Relaxed structures from a DFT study of these cases:
- MoCl5 adsorbed on a full inhibitor layer of (dimethylamino)trimethylsilane (bound by SiMe3(NMe2) + H* → SiC3H9* + C2H7N; 2.5 per nm²) on a disordered RuO2 layer on Ru(0001), with 3.8 OH per nm² (a model of ruthenium's native oxide)
- the reaction MoCl5 → MoCl4* + Cl* at a full inhibitor layer of (dimethylamino)trimethylsilane (bound by SiMe3(NMe2) + H* → SiC3H9* + C2H7N; 2.5 per nm²) on a disordered RuO2 layer on Ru(0001), with 3.8 OH per nm² (a model of ruthenium's native oxide)
- the reaction O-[C3H9Si]* + MoCl5 → O-MoCl4* + [C3H9Si]Cl at a full inhibitor layer of (dimethylamino)trimethylsilane (bound by SiMe3(NMe2) + H* → SiC3H9* + C2H7N; 2.5 per nm²) on a disordered RuO2 layer on Ru(0001), with 3.8 OH per nm² (a model of ruthenium's native oxide)
- MoCl5 adsorbed on a full inhibitor layer of (dimethylamino)trimethylsilane (bound by SiMe3(NMe2) + H* → SiC3H9* + C2H7N; 2.5 per nm²), less one molecule per cell, on a disordered RuO2 layer on Ru(0001), with 3.8 OH per nm² (a model of ruthenium's native oxide)
- the reaction MoCl5 → MoCl4* + Cl* at a full inhibitor layer of (dimethylamino)trimethylsilane (bound by SiMe3(NMe2) + H* → SiC3H9* + C2H7N; 2.5 per nm²), less one molecule per cell, on a disordered RuO2 layer on Ru(0001), with 3.8 OH per nm² (a model of ruthenium's native oxide)
- the reaction O-[C3H9Si]* + MoCl5 → O-MoCl4* + [C3H9Si]Cl at a full inhibitor layer of (dimethylamino)trimethylsilane (bound by SiMe3(NMe2) + H* → SiC3H9* + C2H7N; 2.5 per nm²), less one molecule per cell, on a disordered RuO2 layer on Ru(0001), with 3.8 OH per nm² (a model of ruthenium's native oxide)

They can include metastable forms and reference structures, such as a clean host or a free molecule. Learned potentials proposed many of the starting structures, and made any amorphous part.

A slab (C12Cl5H38MoO35Ru91Si4, net moment 0.6 μB), relaxed in r2SCAN+rVV10 with the first 25 atoms held:
186
Lattice="13.485 0 0 -6.7425 11.6784 0 0 0 30" pbc="T T F"
Ru 1.348 0.779 6
Ru 4.045 0.779 6
Ru 6.742 0.779 6
Ru 9.439 0.779 6
Ru 12.136 0.779 6
Ru 0 3.114 6
Ru 2.697 3.114 6
Ru 5.394 3.114 6
Ru 8.091 3.114 6
Ru 10.788 3.114 6
Ru -1.349 5.45 6
Ru 1.348 5.45 6
Ru 4.045 5.45 6
Ru 6.742 5.45 6
Ru 9.439 5.45 6
Ru -2.697 7.786 6
Ru 0 7.786 6
Ru 2.697 7.786 6
Ru 5.394 7.786 6
Ru 8.091 7.786 6
Ru -4.046 10.121 6
Ru -1.349 10.121 6
Ru 1.348 10.121 6
Ru 4.045 10.121 6
Ru 6.742 10.121 6
Ru 5.386 1.561 8.033
Ru 1.338 3.898 8.027
Ru 4.035 3.903 8.045
Ru 9.43 3.878 8.015
Ru -2.679 6.226 8.018
Ru -0.014 6.244 8.031
Ru -4.043 8.544 8.034
Ru -1.345 8.57 8.047
Ru 1.357 8.569 8.037
Ru 6.742 8.561 8.018
Ru -5.377 10.916 8.039
Ru -2.701 10.889 8.039
Ru 0.004 1.539 8.063
Ru 8.097 1.546 8.067
Ru 10.782 1.544 8.073
Ru 2.668 1.566 8.074
Ru -1.358 3.893 8.055
Ru 6.742 3.88 8.062
Ru 2.732 6.237 8.055
Ru 5.41 6.207 8.076
Ru 8.071 6.236 8.051
Ru 4.072 8.588 8.071
Ru 0.002 10.894 8.06
Ru 2.713 10.889 8.103
Ru 5.394 10.912 8.071
Ru 9.438 5.422 10.025
Ru 1.35 5.524 10.03
Ru 6.68 0.754 10.116
Ru 4.034 0.872 10.106
Ru 5.374 3.091 10.112
Ru 8.096 3.057 10.114
Ru 10.743 3.094 10.056
Ru -0.029 3.183 10.074
Ru 2.61 3.173 10.141
Ru 6.773 5.358 10.147
Ru -2.686 7.738 10.083
Ru 5.425 7.691 10.15
Ru -0.008 7.797 10.107
Ru 2.773 7.788 10.11
Ru 8.165 7.781 10.117
Ru -4.002 10.066 10.098
Ru 6.825 10.255 10.072
Ru 1.305 0.828 10.204
Ru 12.163 0.811 10.18
Ru 9.431 0.852 10.199
Ru -1.297 5.442 10.157
Ru 4.101 5.451 10.163
Ru 1.253 10.027 10.156
Ru -1.3 10.121 10.153
Ru 4.255 10.047 10.281
O 2.618 10.773 11.386
O -0.58 4.275 11.748
O -2.71 9.89 11.778
O 8.853 2.187 11.941
O 9.507 5.102 11.934
O 6.559 0.584 12.046
O 3.986 1.301 11.984
O 1.214 6.079 12.006
O 2.248 3.46 12.116
O 5.691 7.362 12.061
O 8.464 7.662 12.11
O 2.999 7.943 12.084
O 1.279 0.982 12.249
O 11.864 1.079 12.204
Ru 6.819 8.911 12.246
O 5.072 9.927 12.216
O 6.883 4.811 12.283
Ru -3.923 11.49 12.335
Ru 4.119 3.242 12.386
Ru 6.499 11.34 12.401
Ru 6.835 2.472 12.491
O 4.16 5.268 12.461
Ru -0.242 7.5 12.641
Ru -2.988 8.055 12.616
Ru -2.149 5.505 12.682
Ru 1.717 9.391 12.685
Ru -0.798 10.459 12.795
O -5.407 10.247 12.919
Ru 0.85 4.548 13.151
Ru 8.267 5.884 13.22
O 11.004 3.674 13.267
Ru 2.667 6.45 13.285
Ru 5.812 6 13.5
O 5.346 2.77 13.601
O -1.404 8.702 13.556
O -0.546 5.847 13.748
Ru 12.047 2.079 13.817
Ru 9.319 2.804 13.758
O -3.379 6.544 13.791
O 1.303 7.839 13.812
O 0.763 10.573 13.806
O -2.461 11.216 13.822
O 0.104 2.995 13.981
H 7.745 0.775 14.143
O 7.666 1.748 14.241
O 8.474 4.314 14.293
O 7.162 7.09 14.292
O 12.811 0.272 14.391
O 4.298 7.021 14.412
H 3.982 9.676 14.355
O 2.122 4.992 14.683
H 3.124 11.19 14.767
O 10.537 1.988 14.916
O 5.892 4.856 15.023
H 1.71 0.499 15.176
H -4.158 9.01 15.219
C 3.777 10.404 15.15
H 4.24 6.761 15.343
H 6.666 8.933 15.416
H 2.995 1.68 15.469
Si -2.796 11.091 15.467
Si 5.425 11.105 15.702
C 2.621 0.691 15.75
H -2.53 8.658 15.825
C -3.362 9.363 15.885
H 5.926 0.775 15.997
H -0.897 5.182 15.987
H 3.259 9.897 15.968
C 6.594 9.739 16.148
H -0.463 10.726 16.164
Si 1.596 5.173 16.295
H 0.896 7.527 16.324
H 7.593 10.143 16.313
C -1.217 11.498 16.342
H -0.3 3.567 16.438
H 8.283 6.775 16.445
H 8.955 5.138 16.48
H 2.643 7.482 16.474
C -0.166 4.639 16.586
Si 6.439 5.072 16.593
H 2.345 0.726 16.808
H 7.1 2.74 16.777
H 3.661 3.905 16.817
C 1.726 6.969 16.766
C 8.155 5.774 16.856
H -3.76 9.32 16.903
H 11.519 1.477 17.023
H 5.415 7.298 16.996
C 12.169 0.612 17.14
H 6.259 9.304 17.095
H -0.289 0.965 17.285
H 5.432 2.888 17.319
H 2.216 3.042 17.333
C 6.408 3.371 17.339
C 2.683 4.027 17.282
C 5.308 6.306 17.444
H -1.372 11.57 17.422
Cl 8.763 0.529 17.538
H 4.254 6.036 17.458
H -0.377 4.849 17.641
H 8.272 5.847 17.944
H 1.649 7.064 17.853
H 11.869 0.08 18.046
H 2.832 4.379 18.305
H 6.749 3.396 18.377
H 5.618 6.411 18.488
Cl 3.363 9.513 18.785
Cl 0.166 9.28 19.24
Mo 1.623 10.989 19.373
Cl 6.622 0.728 19.973
Cl 2.667 11.424 21.303

A slab (C12Cl5H38MoO35Ru91Si4, net moment 0.5 μB), relaxed in r2SCAN+rVV10 with the first 25 atoms held:
186
Lattice="13.485 0 0 -6.7425 11.6784 0 0 0 30" pbc="T T F"
Ru 1.348 0.779 6
Ru 4.045 0.779 6
Ru 6.742 0.779 6
Ru 9.439 0.779 6
Ru 12.136 0.779 6
Ru 0 3.114 6
Ru 2.697 3.114 6
Ru 5.394 3.114 6
Ru 8.091 3.114 6
Ru 10.788 3.114 6
Ru -1.349 5.45 6
Ru 1.348 5.45 6
Ru 4.045 5.45 6
Ru 6.742 5.45 6
Ru 9.439 5.45 6
Ru -2.697 7.786 6
Ru 0 7.786 6
Ru 2.697 7.786 6
Ru 5.394 7.786 6
Ru 8.091 7.786 6
Ru -4.046 10.121 6
Ru -1.349 10.121 6
Ru 1.348 10.121 6
Ru 4.045 10.121 6
Ru 6.742 10.121 6
Ru 5.386 1.561 8.033
Ru 1.338 3.898 8.027
Ru 4.034 3.903 8.045
Ru 9.43 3.878 8.015
Ru -2.679 6.226 8.019
Ru -0.015 6.245 8.031
Ru -4.043 8.544 8.034
Ru -1.345 8.569 8.047
Ru 1.357 8.569 8.037
Ru 6.742 8.561 8.018
Ru -5.377 10.916 8.039
Ru -2.701 10.889 8.039
Ru 0.004 1.538 8.063
Ru 8.097 1.546 8.067
Ru 10.782 1.544 8.073
Ru 2.668 1.567 8.074
Ru -1.358 3.893 8.055
Ru 6.742 3.881 8.062
Ru 2.732 6.237 8.055
Ru 5.409 6.207 8.076
Ru 8.071 6.236 8.051
Ru 4.072 8.587 8.071
Ru 0.002 10.894 8.059
Ru 2.713 10.888 8.103
Ru 5.394 10.912 8.071
Ru 9.438 5.422 10.025
Ru 1.35 5.524 10.03
Ru 6.68 0.754 10.115
Ru 4.033 0.872 10.105
Ru 5.373 3.092 10.112
Ru 8.096 3.058 10.114
Ru 10.743 3.094 10.056
Ru -0.03 3.183 10.074
Ru 2.609 3.172 10.141
Ru 6.773 5.359 10.147
Ru -2.686 7.738 10.084
Ru -0.008 7.797 10.107
Ru 2.773 7.788 10.109
Ru 8.164 7.781 10.117
Ru -4.001 10.066 10.099
Ru 6.825 10.255 10.072
Ru 1.305 0.829 10.205
Ru 12.162 0.811 10.181
Ru 9.431 0.852 10.198
Ru -1.297 5.441 10.158
Ru 4.101 5.452 10.163
Ru 5.425 7.691 10.151
Ru 1.253 10.028 10.156
Ru -1.3 10.122 10.152
Ru 4.255 10.047 10.281
O 2.617 10.773 11.386
O -0.581 4.273 11.748
O -2.714 9.892 11.779
O 8.851 2.187 11.94
O 9.504 5.101 11.934
O 6.557 0.584 12.045
O 3.986 1.299 11.983
O 1.213 6.078 12.006
O 2.248 3.459 12.117
O 5.688 7.362 12.063
O 8.46 7.663 12.111
O 2.997 7.943 12.084
O 1.278 0.982 12.25
O 11.861 1.079 12.203
Ru 6.816 8.912 12.247
O 5.069 9.928 12.216
O 6.881 4.812 12.283
Ru -3.924 11.49 12.337
Ru 4.117 3.241 12.387
Ru 6.497 11.341 12.401
Ru 6.833 2.472 12.491
O 4.159 5.268 12.461
Ru -0.241 7.499 12.637
Ru -2.992 8.056 12.616
Ru -2.152 5.504 12.681
Ru 1.715 9.391 12.684
Ru -0.801 10.46 12.794
O -5.41 10.247 12.919
Ru 0.848 4.547 13.152
Ru 8.264 5.884 13.22
O 11.002 3.675 13.271
Ru 2.666 6.451 13.286
Ru 5.811 5.999 13.501
O 5.344 2.767 13.601
O -1.405 8.701 13.551
O -0.548 5.848 13.745
Ru 12.045 2.079 13.816
Ru 9.316 2.804 13.758
O -3.381 6.544 13.79
O 1.301 7.839 13.812
O 0.76 10.574 13.804
O -2.464 11.215 13.825
O 0.102 2.995 13.981
H 7.744 0.774 14.141
O 7.664 1.747 14.24
O 8.469 4.313 14.292
O 7.16 7.087 14.295
O 12.81 0.272 14.391
O 4.297 7.02 14.414
H 3.979 9.661 14.37
O 2.117 4.998 14.686
H 3.128 11.189 14.741
O 10.534 1.983 14.913
O 5.887 4.848 15.018
C 3.772 10.407 15.147
H 1.717 0.501 15.195
H -4.189 9.007 15.196
H 4.239 6.757 15.344
H 6.664 8.937 15.418
H 3.015 1.666 15.5
Si -2.801 11.068 15.468
Si 5.42 11.108 15.702
C 2.631 0.678 15.77
H -2.564 8.626 15.793
C -3.386 9.341 15.862
H 5.938 0.719 16.015
H -0.909 5.239 15.995
H 3.242 9.92 15.969
C 6.581 9.738 16.155
H -0.473 10.665 16.163
Si 1.585 5.185 16.295
H 0.911 7.545 16.329
H 7.578 10.138 16.341
C -1.217 11.443 16.349
H -0.337 3.608 16.416
H 8.313 6.703 16.414
H 8.945 5.053 16.533
H 2.658 7.484 16.477
C -0.184 4.675 16.583
Si 6.43 5.043 16.591
H 7.045 2.698 16.722
H 2.357 0.703 16.829
H 3.634 3.893 16.833
C 1.736 6.979 16.769
C 8.153 5.724 16.864
H -3.782 9.29 16.881
H 11.512 1.481 17.02
H 5.431 7.275 17.021
C 12.163 0.617 17.137
H 6.228 9.296 17.092
H -0.295 0.971 17.281
H 5.397 2.869 17.319
H 2.174 3.043 17.326
C 6.384 3.333 17.316
C 2.652 4.023 17.286
H 4.248 6.02 17.444
C 5.306 6.276 17.45
H -1.374 11.506 17.429
Cl 8.756 0.535 17.537
H -0.387 4.869 17.642
H 8.25 5.841 17.95
H 1.662 7.073 17.855
H 11.865 0.086 18.044
H 6.756 3.335 18.344
H 2.792 4.367 18.313
H 5.601 6.359 18.5
Cl 3.368 9.524 18.788
Cl 0.175 9.264 19.263
Mo 1.616 10.989 19.366
Cl 6.605 0.715 19.971
Cl 2.656 11.436 21.296

A slab (C12Cl5H38MoO35Ru91Si4, net moment 0.2 μB), relaxed in r2SCAN+rVV10 with the first 25 atoms held:
186
Lattice="13.485 0 0 -6.7425 11.6784 0 0 0 30" pbc="T T F"
Ru 1.348 0.779 6
Ru 4.045 0.779 6
Ru 6.742 0.779 6
Ru 9.439 0.779 6
Ru 12.136 0.779 6
Ru 0 3.114 6
Ru 2.697 3.114 6
Ru 5.394 3.114 6
Ru 8.091 3.114 6
Ru 10.788 3.114 6
Ru -1.349 5.45 6
Ru 1.348 5.45 6
Ru 4.045 5.45 6
Ru 6.742 5.45 6
Ru 9.439 5.45 6
Ru -2.697 7.786 6
Ru 0 7.786 6
Ru 2.697 7.786 6
Ru 5.394 7.786 6
Ru 8.091 7.786 6
Ru -4.046 10.121 6
Ru -1.349 10.121 6
Ru 1.348 10.121 6
Ru 4.045 10.121 6
Ru 6.742 10.121 6
Ru 5.383 1.562 8.03
Ru 1.338 3.896 8.029
Ru 4.034 3.902 8.044
Ru 9.432 3.878 8.014
Ru -2.68 6.224 8.018
Ru -0.017 6.243 8.028
Ru -4.045 8.544 8.034
Ru -1.348 8.566 8.041
Ru 1.357 8.572 8.044
Ru 6.743 8.564 8.022
Ru -5.378 10.919 8.04
Ru -2.703 10.892 8.033
Ru 0.002 1.542 8.065
Ru 8.1 1.547 8.063
Ru 10.784 1.543 8.08
Ru 2.671 1.569 8.076
Ru -1.358 3.894 8.058
Ru 6.742 3.88 8.06
Ru 2.732 6.239 8.055
Ru 5.41 6.207 8.074
Ru 8.071 6.236 8.05
Ru 4.072 8.587 8.073
Ru 0.006 10.89 8.058
Ru 2.714 10.887 8.095
Ru 5.397 10.913 8.074
Ru 9.436 5.421 10.027
Ru 1.347 5.525 10.027
Ru 6.68 0.75 10.1
Ru 4.036 0.87 10.107
Ru 5.375 3.091 10.109
Ru 8.094 3.052 10.113
Ru 10.742 3.096 10.061
Ru -0.031 3.185 10.079
Ru 6.772 5.357 10.144
Ru -2.691 7.732 10.079
Ru 5.419 7.686 10.15
Ru -0.011 7.8 10.105
Ru 2.772 7.785 10.114
Ru 8.167 7.776 10.117
Ru -3.997 10.062 10.094
Ru -1.306 10.126 10.134
Ru 6.83 10.271 10.082
Ru 1.311 0.835 10.199
Ru 9.435 0.844 10.197
Ru 12.162 0.812 10.195
Ru 2.607 3.174 10.151
Ru -1.302 5.445 10.161
Ru 4.102 5.45 10.162
Ru 1.25 10.022 10.177
Ru 4.263 10.044 10.282
O 2.628 10.773 11.378
O -0.592 4.278 11.756
O -2.761 9.849 11.776
O 8.875 2.162 11.921
O 9.501 5.085 11.935
O 6.573 0.559 12.013
O 3.98 1.311 11.981
O 1.203 6.071 12.001
O 2.231 3.462 12.121
O 5.692 7.361 12.064
O 8.459 7.636 12.111
O 2.984 7.918 12.078
O 11.887 1.064 12.235
Ru 6.837 8.904 12.235
O 5.101 9.908 12.184
O 1.28 0.965 12.254
O 6.874 4.825 12.262
Ru -3.914 11.492 12.341
Ru 4.104 3.257 12.376
Ru 6.5 11.321 12.438
Ru 6.854 2.444 12.463
O 4.148 5.274 12.455
Ru -0.265 7.517 12.634
Ru -3.01 8.02 12.618
Ru -2.151 5.492 12.69
Ru -0.831 10.397 12.718
Ru 1.742 9.402 12.754
O -5.391 10.236 12.922
Ru 0.832 4.554 13.162
Ru 8.256 5.87 13.219
O 10.998 3.657 13.267
Ru 2.647 6.433 13.287
O 5.373 2.778 13.549
Ru 5.8 5.999 13.501
O -1.438 8.686 13.569
Ru 9.321 2.777 13.747
O -0.559 5.848 13.757
O -3.393 6.517 13.806
O 1.266 7.835 13.819
O 0.667 10.577 13.784
O -2.399 11.223 13.782
Ru 12.039 2.065 13.858
O 0.088 2.997 14.009
H 7.772 0.728 14.1
O 7.679 1.701 14.209
O 8.454 4.282 14.263
O 7.16 7.073 14.304
O 4.262 6.975 14.424
H 4.299 7.956 14.427
Cl 3.32 9.938 14.423
O 12.771 0.283 14.497
O 2.115 4.98 14.702
O 10.521 1.985 14.932
O 5.895 4.821 14.984
H 2.406 1.459 15.134
H 6.595 9.17 15.193
H 4.066 2.068 15.304
H -4.682 9.915 15.375
Si -2.639 11.322 15.439
H -3.221 8.95 15.631
C 3.352 1.327 15.67
C -3.727 9.882 15.904
H 6.39 0.379 16.024
H -0.899 5.277 16.006
C 6.163 9.573 16.111
H -0.477 10.294 16.093
Si 5.938 11.424 16.093
H 0.95 7.639 16.249
Si 1.595 5.237 16.297
H 5.205 9.075 16.273
C -1.002 11.227 16.304
H -0.318 3.655 16.439
H 8.396 6.545 16.36
H 2.697 7.516 16.435
H 3.446 11.611 16.487
H 7.085 2.593 16.638
C -0.171 4.724 16.599
H 8.979 4.883 16.562
Si 6.456 4.955 16.56
H 3.168 1.537 16.723
C 1.748 7.055 16.708
C 8.199 5.588 16.845
H 0.599 1.631 16.915
H 6.834 9.283 16.924
H 1.509 0.12 16.967
C 11.111 0.191 17
H 3.638 4.005 17.018
H -3.933 9.835 16.976
C 0.528 0.56 17.115
H 4.352 6.209 17.102
H 5.408 2.753 17.158
C 6.395 3.212 17.217
H 11.076 1.247 17.273
C 2.651 4.203 17.43
H 5.799 7.161 17.413
H -1.172 11.291 17.384
C 5.367 6.162 17.487
H 2.164 3.246 17.623
H -0.375 4.925 17.657
H 1.679 7.104 17.805
Cl -1.482 7.899 17.843
H 8.268 5.75 17.927
H 4.414 11.293 17.932
H 0.259 0.438 18.168
H 6.716 3.193 18.262
H 2.779 4.71 18.39
H 5.322 5.893 18.547
Cl 1.677 10.051 18.457
Mo 0.175 8.57 19.202
Cl 1.051 6.888 20.407
Cl -0.956 9.759 20.73

A slab (C12Cl5H38MoO35Ru91Si4, net moment 0.1 μB), relaxed in r2SCAN+rVV10 with the first 25 atoms held:
186
Lattice="13.485 0 0 -6.7425 11.6784 0 0 0 30" pbc="T T F"
Ru 1.348 0.779 6
Ru 4.045 0.779 6
Ru 6.742 0.779 6
Ru 9.439 0.779 6
Ru 12.136 0.779 6
Ru 0 3.114 6
Ru 2.697 3.114 6
Ru 5.394 3.114 6
Ru 8.091 3.114 6
Ru 10.788 3.114 6
Ru -1.349 5.45 6
Ru 1.348 5.45 6
Ru 4.045 5.45 6
Ru 6.742 5.45 6
Ru 9.439 5.45 6
Ru -2.697 7.786 6
Ru 0 7.786 6
Ru 2.697 7.786 6
Ru 5.394 7.786 6
Ru 8.091 7.786 6
Ru -4.046 10.121 6
Ru -1.349 10.121 6
Ru 1.348 10.121 6
Ru 4.045 10.121 6
Ru 6.742 10.121 6
Ru 5.382 1.562 8.031
Ru 1.337 3.895 8.029
Ru 4.034 3.903 8.044
Ru 9.431 3.878 8.015
Ru -2.679 6.225 8.017
Ru -0.016 6.243 8.029
Ru -4.044 8.545 8.036
Ru -1.349 8.565 8.04
Ru 1.357 8.572 8.044
Ru 6.742 8.564 8.021
Ru -5.378 10.918 8.038
Ru -2.703 10.893 8.033
Ru 0.004 1.541 8.068
Ru 8.1 1.546 8.062
Ru 10.784 1.544 8.079
Ru 2.67 1.569 8.076
Ru -1.358 3.894 8.059
Ru 6.742 3.88 8.061
Ru 2.732 6.239 8.055
Ru 5.41 6.206 8.074
Ru 8.071 6.236 8.051
Ru 4.071 8.586 8.072
Ru 0.006 10.89 8.058
Ru 2.714 10.887 8.096
Ru 5.396 10.914 8.072
Ru 9.437 5.421 10.026
Ru 1.347 5.524 10.027
Ru 6.681 0.752 10.098
Ru 4.035 0.87 10.108
Ru 5.377 3.091 10.111
Ru 8.093 3.051 10.113
Ru 10.742 3.095 10.06
Ru -0.031 3.182 10.08
Ru 2.607 3.174 10.149
Ru 6.771 5.356 10.145
Ru -2.692 7.733 10.079
Ru 5.422 7.687 10.148
Ru -0.011 7.801 10.104
Ru 2.773 7.784 10.115
Ru 8.166 7.777 10.115
Ru -3.993 10.066 10.097
Ru -1.306 10.128 10.131
Ru 6.83 10.27 10.079
Ru 1.313 0.832 10.205
Ru 9.434 0.845 10.197
Ru 12.162 0.811 10.191
Ru -1.301 5.447 10.163
Ru 4.102 5.45 10.162
Ru 1.249 10.022 10.177
Ru 4.262 10.044 10.278
O 2.631 10.773 11.374
O -0.603 4.277 11.754
O -2.771 9.859 11.786
O 8.865 2.171 11.93
O 9.498 5.078 11.932
O 6.571 0.572 12.011
O 3.983 1.311 11.986
O 1.202 6.067 12.001
O 2.232 3.46 12.119
O 5.691 7.36 12.06
O 8.456 7.637 12.106
O 2.993 7.914 12.08
O 11.878 1.066 12.229
Ru 6.835 8.904 12.235
O 5.1 9.911 12.18
O 1.279 0.966 12.257
O 6.868 4.82 12.271
Ru 4.106 3.255 12.379
Ru 6.497 11.326 12.43
Ru -3.908 11.498 12.365
Ru 6.847 2.456 12.471
O 4.148 5.272 12.457
Ru -0.262 7.513 12.633
Ru -3.011 8.024 12.611
Ru -2.154 5.49 12.689
Ru -0.824 10.402 12.706
Ru 1.754 9.398 12.752
O -5.398 10.238 12.917
Ru 0.832 4.549 13.157
Ru 8.253 5.872 13.213
O 10.989 3.661 13.279
Ru 2.649 6.427 13.285
Ru 5.799 6.007 13.502
O 5.365 2.787 13.564
O -1.435 8.689 13.556
Ru 9.31 2.783 13.759
O -0.56 5.844 13.76
O -3.402 6.521 13.79
O 1.271 7.833 13.814
O 0.683 10.591 13.759
O -2.35 11.231 13.804
Ru 12.027 2.063 13.857
O 0.083 2.987 13.988
H 7.76 0.736 14.106
O 7.665 1.708 14.22
O 8.46 4.295 14.283
O 7.155 7.093 14.29
O 4.258 6.974 14.427
H 4.285 7.956 14.434
Cl 3.329 9.942 14.425
O 12.741 0.274 14.475
O 2.129 4.965 14.677
O 10.514 1.987 14.94
O 5.917 4.852 15.025
H -3.774 9.071 15.313
H 6.755 9.208 15.279
H 3.115 1.711 15.378
H -4.848 10.462 15.43
Si -2.497 11.18 15.479
H 4.823 1.846 15.776
C -3.923 10.033 15.814
H -0.578 9.635 15.915
C 3.922 1.26 15.964
H -0.818 4.89 15.959
C 6.242 9.624 16.147
Si 6.006 11.474 16.093
H 1.265 1.273 16.23
H 5.27 9.134 16.232
H -0.122 11.324 16.172
Si 1.653 5.179 16.302
H 0.84 7.51 16.259
C -0.929 10.598 16.288
H 9.019 5.224 16.365
H 8.277 6.861 16.404
H 2.59 7.497 16.447
H -0.047 3.388 16.513
H 7.123 2.695 16.648
C -0.046 4.474 16.605
Si 6.493 5.074 16.569
Cl -2.161 7.209 16.621
H 3.543 11.504 16.611
C 1.67 6.986 16.736
H 3.788 4.031 16.818
C 8.225 5.841 16.781
C 0.645 0.736 16.946
H -4.058 9.826 16.879
H 3.662 1.352 17.02
H 6.833 9.351 17.026
C 11.204 0.204 17.054
H 11.09 1.272 17.243
H 4.402 6.326 17.153
C 6.614 3.38 17.332
C 2.836 4.17 17.328
H -1.129 10.488 17.359
H 1.297 0.075 17.519
H 2.409 3.184 17.514
C 5.417 6.26 17.534
H 5.853 7.26 17.504
H 0.227 1.466 17.642
H 5.642 2.955 17.579
H -0.301 4.716 17.642
H 1.548 7.085 17.819
H 8.252 5.843 17.883
H 4.598 11.391 18.025
H 7.2 3.436 18.254
H 3.027 4.644 18.293
Mo -3.054 6.449 18.527
H 5.371 5.948 18.582
Cl 10.316 4.223 18.888
Cl -4.524 7.848 19.516
Cl -1.269 6.871 19.851
